Relaxed structures: P-4m2 InGaSb2(100) [zincblende (110)] on R-3m RbLaS2(10-14)

4 cells of InGaSb2(100) on 3 of RbLaS2(10-14), with [010] along [20-2-1]; the film is strained by +2.1% and +0.9% in the plane and −0.8% along its normal. The learned potential PET-MAD placed the film on the substrate, for up to three pairs of terminations. DFT then relaxed up to 6 Å on each side of the interface, with the rest of the substrate held and the rest of the film rigid, and the same atoms of each slab alone.

The interface (20 Ga, 20 In, 18 La, 18 Rb, 36 S and 40 Sb atoms), relaxed in r2SCAN+rVV10:
152
Lattice="0 9.0807 0 -12.8858 0 0 0 0 53.76" pbc="T T F"
S -12.884 1.538 7.401
S -8.589 1.538 7.401
S -4.293 1.538 7.401
Rb -10.734 7.984 7.417
Rb -6.439 7.984 7.417
Rb -2.144 7.984 7.417
La -10.739 3.347 7.699
La -6.444 3.347 7.699
La -2.149 3.347 7.699
S -8.59 5.352 7.747
S -4.294 5.352 7.747
S 0.001 5.352 7.747
S -10.739 3.536 10.488
S -6.444 3.536 10.488
S -2.148 3.536 10.488
Rb -8.59 0.945 10.649
Rb -4.295 0.945 10.649
Rb 0.001 0.945 10.649
La -8.592 5.535 10.616
La -4.297 5.535 10.616
La -0.002 5.535 10.616
S -10.741 7.466 10.821
S -6.446 7.466 10.821
S -2.151 7.466 10.821
S -8.591 5.57 13.539
S -4.295 5.57 13.539
S 0 5.57 13.539
Rb -10.738 2.986 13.744
Rb -6.443 2.986 13.744
Rb -2.148 2.986 13.744
La -10.738 7.526 13.744
La -6.443 7.526 13.744
La -2.148 7.526 13.744
S -8.591 0.402 13.949
S -4.295 0.402 13.949
S 0 0.402 13.949
S -10.738 7.601 16.655
S -6.443 7.601 16.655
S -2.148 7.601 16.655
La -8.591 0.477 16.86
La -4.295 0.477 16.86
La 0 0.477 16.86
Rb -8.591 5.017 16.86
Rb -4.295 5.017 16.86
Rb 0 5.017 16.86
S -10.738 2.433 17.065
S -6.443 2.433 17.065
S -2.148 2.433 17.065
S -12.855 0.546 19.744
S -8.601 0.538 19.771
S -4.308 0.546 19.777
La -2.154 2.472 19.948
Rb -2.174 7.037 19.887
La -10.731 2.521 19.977
La -6.436 2.479 20.018
Rb -10.761 7.051 19.993
Rb -6.387 7.074 20.075
S -4.314 4.448 20.193
S -12.867 4.463 20.151
S -8.583 4.513 20.299
S -2.153 2.509 22.77
S -10.754 2.595 22.875
S -6.418 2.585 22.913
Rb -12.865 9.033 22.942
La -4.178 4.505 23.023
La -0.1 4.501 23.017
S -2.149 6.41 22.989
Rb -8.695 9.041 23.007
La -8.601 4.456 23.171
S -6.308 6.433 23.51
Rb -4.152 9.066 23.57
S -10.872 6.374 23.861
In -12.203 6.564 26.138
Sb -1.169 8.764 26.135
Sb -1.154 4.34 26.172
In -6.307 6.539 26.166
Sb -7.8 8.892 26.292
Sb -7.809 4.194 26.374
In -12.628 2 26.749
In -6.201 1.995 26.802
Sb -4.17 6.566 28.185
Sb -3.923 2.015 28.377
Ga -2.572 4.394 28.417
Sb -10.543 6.58 28.43
Ga -2.529 8.726 28.399
Sb -10.497 2.007 28.526
Ga -9.112 4.322 28.63
Ga -9.033 8.805 28.596
In -5.785 2.021 30.588
In -12.295 6.565 30.631
In -5.775 6.557 30.553
In -12.344 2.013 30.664
Sb -7.489 4.296 30.714
Sb -1.118 4.313 30.663
Sb -7.477 8.823 30.724
Sb -1.126 8.805 30.672
Sb -10.551 2.018 32.858
Sb -4.108 2.018 32.858
Ga -9.075 4.288 32.856
Ga -2.632 4.288 32.856
Sb -10.551 6.559 32.858
Sb -4.108 6.559 32.858
Ga -9.075 8.829 32.856
Ga -2.632 8.829 32.856
In -12.304 2.017 35.064
In -5.861 2.017 35.064
Sb -7.552 4.288 35.061
Sb -1.109 4.288 35.061
In -12.304 6.557 35.064
In -5.861 6.557 35.064
Sb -7.552 8.829 35.061
Sb -1.109 8.829 35.061
Sb -10.551 2.018 37.269
Sb -4.108 2.018 37.269
Ga -9.075 4.288 37.267
Ga -2.632 4.288 37.267
Sb -10.551 6.559 37.269
Sb -4.108 6.559 37.269
Ga -9.075 8.829 37.267
Ga -2.632 8.829 37.267
In -12.304 2.017 39.475
In -5.861 2.017 39.475
Sb -7.552 4.288 39.472
Sb -1.109 4.288 39.472
In -12.304 6.557 39.475
In -5.861 6.557 39.475
Sb -7.552 8.829 39.472
Sb -1.109 8.829 39.472
Sb -10.551 2.018 41.679
Sb -4.108 2.018 41.679
Ga -9.075 4.288 41.678
Ga -2.632 4.288 41.678
Sb -10.551 6.559 41.679
Sb -4.108 6.559 41.679
Ga -9.075 8.829 41.678
Ga -2.632 8.829 41.678
Sb -7.49 4.288 43.832
Sb -1.047 4.288 43.832
Sb -7.49 8.828 43.832
Sb -1.047 8.828 43.832
In -12.231 2.019 43.982
In -5.788 2.019 43.982
In -12.231 6.559 43.982
In -5.788 6.559 43.982
Ga -9.501 4.286 45.539
Ga -3.058 4.286 45.539
Ga -9.501 8.826 45.539
Ga -3.058 8.826 45.539
Sb -10.684 2.014 46.374
Sb -4.241 2.014 46.374
Sb -10.684 6.555 46.374
Sb -4.241 6.555 46.374

The strained slab of P-4m2 InGaSb2(100) [zincblende (110)] alone (20 Ga, 20 In and 40 Sb atoms), relaxed in r2SCAN+rVV10:
80
Lattice="0 9.0807 0 -12.8858 0 0 0 0 33.6" pbc="T T F"
Sb -7.779 4.288 6.64
Sb -1.336 4.289 6.64
Sb -7.779 8.828 6.639
Sb -1.336 8.829 6.639
In -12.757 2.018 7.361
In -6.314 2.018 7.361
In -12.757 6.559 7.361
In -6.313 6.558 7.361
Sb -10.523 2.02 9.021
Sb -4.08 2.02 9.021
Ga -9.036 4.29 8.989
Ga -2.593 4.29 8.989
Sb -10.523 6.56 9.021
Sb -4.08 6.561 9.021
Ga -9.036 8.83 8.989
Ga -2.592 8.831 8.989
In -12.307 2.021 11.236
In -5.864 2.021 11.236
Sb -7.566 4.291 11.24
Sb -1.123 4.291 11.24
In -12.306 6.561 11.235
In -5.864 6.562 11.235
Sb -7.567 8.831 11.239
Sb -1.123 8.831 11.24
Sb -10.559 2.02 13.444
Sb -4.117 2.02 13.444
Ga -9.083 4.29 13.443
Ga -2.64 4.29 13.443
Sb -10.559 6.56 13.444
Sb -4.117 6.56 13.444
Ga -9.083 8.83 13.443
Ga -2.64 8.83 13.443
Sb -7.56 4.29 15.648
Sb -1.117 4.29 15.648
Sb -7.56 8.83 15.648
Sb -1.117 8.83 15.648
In -12.312 2.018 15.651
In -5.87 2.018 15.651
In -12.312 6.559 15.651
In -5.87 6.559 15.651
Sb -10.559 2.02 17.855
Sb -4.117 2.02 17.855
Ga -9.083 4.29 17.854
Ga -2.64 4.29 17.854
Sb -10.559 6.56 17.855
Sb -4.117 6.56 17.855
Ga -9.083 8.83 17.854
Ga -2.64 8.83 17.854
In -12.312 2.018 20.061
In -5.87 2.018 20.061
Sb -7.56 4.29 20.059
Sb -1.117 4.29 20.059
In -12.312 6.559 20.061
In -5.87 6.559 20.061
Sb -7.56 8.83 20.059
Sb -1.117 8.83 20.059
Sb -10.559 2.02 22.266
Sb -4.117 2.02 22.266
Ga -9.083 4.29 22.264
Ga -2.64 4.29 22.264
Sb -10.559 6.56 22.266
Sb -4.117 6.56 22.266
Ga -9.083 8.83 22.264
Ga -2.64 8.83 22.264
Sb -7.498 4.289 24.419
Sb -1.055 4.289 24.419
Sb -7.498 8.829 24.419
Sb -1.055 8.829 24.419
In -12.239 2.02 24.569
In -5.796 2.02 24.569
In -12.239 6.561 24.569
In -5.796 6.561 24.569
Ga -9.509 4.287 26.126
Ga -3.066 4.287 26.126
Ga -9.509 8.827 26.126
Ga -3.066 8.827 26.126
Sb -10.692 2.016 26.961
Sb -4.249 2.016 26.961
Sb -10.692 6.556 26.961
Sb -4.249 6.556 26.961

The interface (20 Ga, 20 In, 18 La, 18 Rb, 36 S and 40 Sb atoms), relaxed in r2SCAN+rVV10:
152
Lattice="0 9.0807 0 -12.8858 0 0 0 0 53.76" pbc="T T F"
S -12.884 1.538 7.352
S -8.589 1.538 7.352
S -4.293 1.538 7.352
Rb -10.734 7.984 7.368
Rb -6.439 7.984 7.368
Rb -2.144 7.984 7.368
La -10.739 3.347 7.65
La -6.444 3.347 7.65
La -2.149 3.347 7.65
S -8.59 5.352 7.698
S -4.294 5.352 7.698
S 0.001 5.352 7.698
S -10.739 3.536 10.439
S -6.444 3.536 10.439
S -2.148 3.536 10.439
Rb -8.59 0.945 10.6
Rb -4.295 0.945 10.6
Rb 0.001 0.945 10.6
La -8.592 5.535 10.567
La -4.297 5.535 10.567
La -0.002 5.535 10.567
S -10.741 7.466 10.772
S -6.446 7.466 10.772
S -2.151 7.466 10.772
S -8.591 5.57 13.49
S -4.295 5.57 13.49
S 0 5.57 13.49
Rb -10.738 2.986 13.695
Rb -6.443 2.986 13.695
Rb -2.148 2.986 13.695
La -10.738 7.526 13.695
La -6.443 7.526 13.695
La -2.148 7.526 13.695
S -8.591 0.402 13.9
S -4.295 0.402 13.9
S 0 0.402 13.9
S -10.738 7.601 16.606
S -6.443 7.601 16.606
S -2.148 7.601 16.606
La -8.591 0.477 16.811
La -4.295 0.477 16.811
La 0 0.477 16.811
Rb -8.591 5.017 16.811
Rb -4.295 5.017 16.811
Rb 0 5.017 16.811
S -10.738 2.433 17.016
S -6.443 2.433 17.016
S -2.148 2.433 17.016
S -0.008 0.537 19.737
S -8.574 0.553 19.72
S -4.279 0.551 19.694
La -10.736 2.481 19.934
La -6.44 2.507 19.917
Rb -6.46 7.045 19.905
Rb -10.729 7.053 19.878
La -2.124 2.512 19.963
Rb -2.115 7.072 19.951
S -8.588 4.456 20.088
S -4.261 4.492 20.137
S -0.003 4.486 20.214
S -10.699 2.554 22.777
S -6.459 2.612 22.785
S -2.111 2.628 22.837
La -8.591 4.608 22.923
Rb -4.33 9.078 22.868
La -4.363 4.52 23.006
S -10.738 6.448 23.022
La -12.75 4.501 23.081
Rb -8.515 9.064 23.137
S -6.429 6.413 23.159
Rb -12.876 0.002 23.263
S -2.051 6.379 23.995
Sb -10.584 4.299 26.127
Ga -2.787 6.488 26.236
Sb -4.219 8.813 26.24
Sb -10.604 8.876 26.169
Sb -4.206 4.169 26.296
Ga -9.419 6.597 26.923
Ga -2.964 1.935 26.958
Ga -9.431 2.037 27.018
Sb -1.08 6.553 28.424
In -12.198 4.356 28.526
In -12.213 8.767 28.532
Sb -0.935 2.019 28.647
In -5.783 4.295 28.589
In -5.735 8.833 28.582
Sb -7.44 2.017 28.727
Sb -7.45 6.576 28.678
Ga -2.491 6.558 30.745
Ga -2.54 2.027 30.82
Sb -10.486 4.294 30.785
Sb -4.016 4.306 30.795
Sb -10.496 8.814 30.788
Sb -4.004 8.821 30.808
Ga -9.03 2.01 30.868
Ga -9.007 6.559 30.857
Sb -7.457 2.018 33.016
Sb -1.014 2.018 33.016
In -12.209 4.287 33.019
In -5.766 4.287 33.019
Sb -7.457 6.558 33.016
Sb -1.014 6.558 33.016
In -12.209 8.828 33.019
In -5.766 8.828 33.019
Ga -8.98 2.018 35.221
Ga -2.537 2.018 35.221
Sb -10.456 4.289 35.223
Sb -4.013 4.289 35.223
Ga -8.98 6.559 35.221
Ga -2.537 6.559 35.221
Sb -10.456 8.829 35.223
Sb -4.013 8.829 35.223
Sb -7.457 2.018 37.426
Sb -1.014 2.018 37.426
In -12.209 4.287 37.429
In -5.766 4.287 37.429
Sb -7.457 6.558 37.426
Sb -1.014 6.558 37.426
In -12.209 8.828 37.429
In -5.766 8.828 37.429
Ga -8.98 2.018 39.632
Ga -2.537 2.018 39.632
Sb -10.456 4.289 39.634
Sb -4.013 4.289 39.634
Ga -8.98 6.559 39.632
Ga -2.537 6.559 39.632
Sb -10.456 8.829 39.634
Sb -4.013 8.829 39.634
Sb -7.457 2.018 41.837
Sb -1.014 2.018 41.837
In -12.209 4.287 41.84
In -5.766 4.287 41.84
Sb -7.457 6.558 41.837
Sb -1.014 6.558 41.837
In -12.209 8.828 41.84
In -5.766 8.828 41.84
Sb -10.409 4.285 44.039
Sb -3.966 4.285 44.039
Sb -10.409 8.826 44.039
Sb -3.966 8.826 44.039
Ga -8.937 2.015 44.089
Ga -2.494 2.015 44.089
Ga -8.937 6.556 44.089
Ga -2.494 6.556 44.089
In -12.658 4.283 45.69
In -6.215 4.283 45.69
In -12.658 8.823 45.69
In -6.215 8.823 45.69
Sb -7.657 2.011 46.434
Sb -1.214 2.011 46.434
Sb -7.657 6.551 46.434
Sb -1.214 6.551 46.434

The strained slab of P-4m2 InGaSb2(100) [zincblende (110)] alone (20 Ga, 20 In and 40 Sb atoms), relaxed in r2SCAN+rVV10:
80
Lattice="0 9.0807 0 -12.8858 0 0 0 0 33.6" pbc="T T F"
Sb -10.609 4.302 6.621
Sb -4.165 4.302 6.622
Sb -10.609 8.843 6.621
Sb -4.166 8.843 6.621
Ga -9.441 2.032 7.479
Ga -2.998 2.032 7.479
Ga -9.441 6.572 7.479
Ga -2.998 6.573 7.479
In -12.171 4.304 9.009
In -5.728 4.304 9.009
In -12.171 8.844 9.009
In -5.728 8.844 9.009
Sb -7.426 2.034 9.197
Sb -0.983 2.034 9.197
Sb -7.426 6.574 9.197
Sb -0.983 6.574 9.197
Sb -10.484 4.304 11.306
Sb -4.041 4.304 11.306
Sb -10.484 8.844 11.306
Sb -4.041 8.844 11.306
Ga -8.997 2.034 11.377
Ga -2.554 2.034 11.377
Ga -8.997 6.574 11.377
Ga -2.554 6.574 11.377
Sb -7.453 2.033 13.55
Sb -1.01 2.033 13.55
Sb -7.453 6.574 13.55
Sb -1.01 6.574 13.55
In -12.206 4.302 13.553
In -5.763 4.302 13.553
In -12.206 8.843 13.553
In -5.763 8.843 13.553
Ga -8.976 2.033 15.756
Ga -2.533 2.033 15.756
Sb -10.453 4.304 15.757
Sb -4.01 4.304 15.757
Ga -8.976 6.574 15.756
Ga -2.533 6.574 15.756
Sb -10.453 8.844 15.757
Sb -4.01 8.844 15.757
Sb -7.453 2.033 17.961
Sb -1.01 2.033 17.961
In -12.206 4.302 17.964
In -5.763 4.302 17.964
Sb -7.453 6.574 17.961
Sb -1.01 6.574 17.961
In -12.206 8.843 17.964
In -5.763 8.843 17.964
Ga -8.976 2.033 20.167
Ga -2.533 2.033 20.167
Sb -10.453 4.304 20.168
Sb -4.01 4.304 20.168
Ga -8.976 6.574 20.167
Ga -2.533 6.574 20.167
Sb -10.453 8.844 20.168
Sb -4.01 8.844 20.168
Sb -7.453 2.033 22.372
Sb -1.01 2.033 22.372
In -12.206 4.302 22.375
In -5.763 4.302 22.375
Sb -7.453 6.574 22.372
Sb -1.01 6.574 22.372
In -12.206 8.843 22.375
In -5.763 8.843 22.375
Ga -8.934 2.03 24.624
Ga -2.491 2.03 24.624
Sb -10.405 4.301 24.573
Sb -3.962 4.301 24.573
Ga -8.934 6.571 24.624
Ga -2.491 6.571 24.624
Sb -10.405 8.841 24.573
Sb -3.962 8.841 24.573
In -12.654 4.298 26.224
In -6.211 4.298 26.224
In -12.654 8.838 26.224
In -6.211 8.838 26.224
Sb -7.653 2.026 26.969
Sb -1.21 2.026 26.969
Sb -7.653 6.567 26.969
Sb -1.21 6.567 26.969
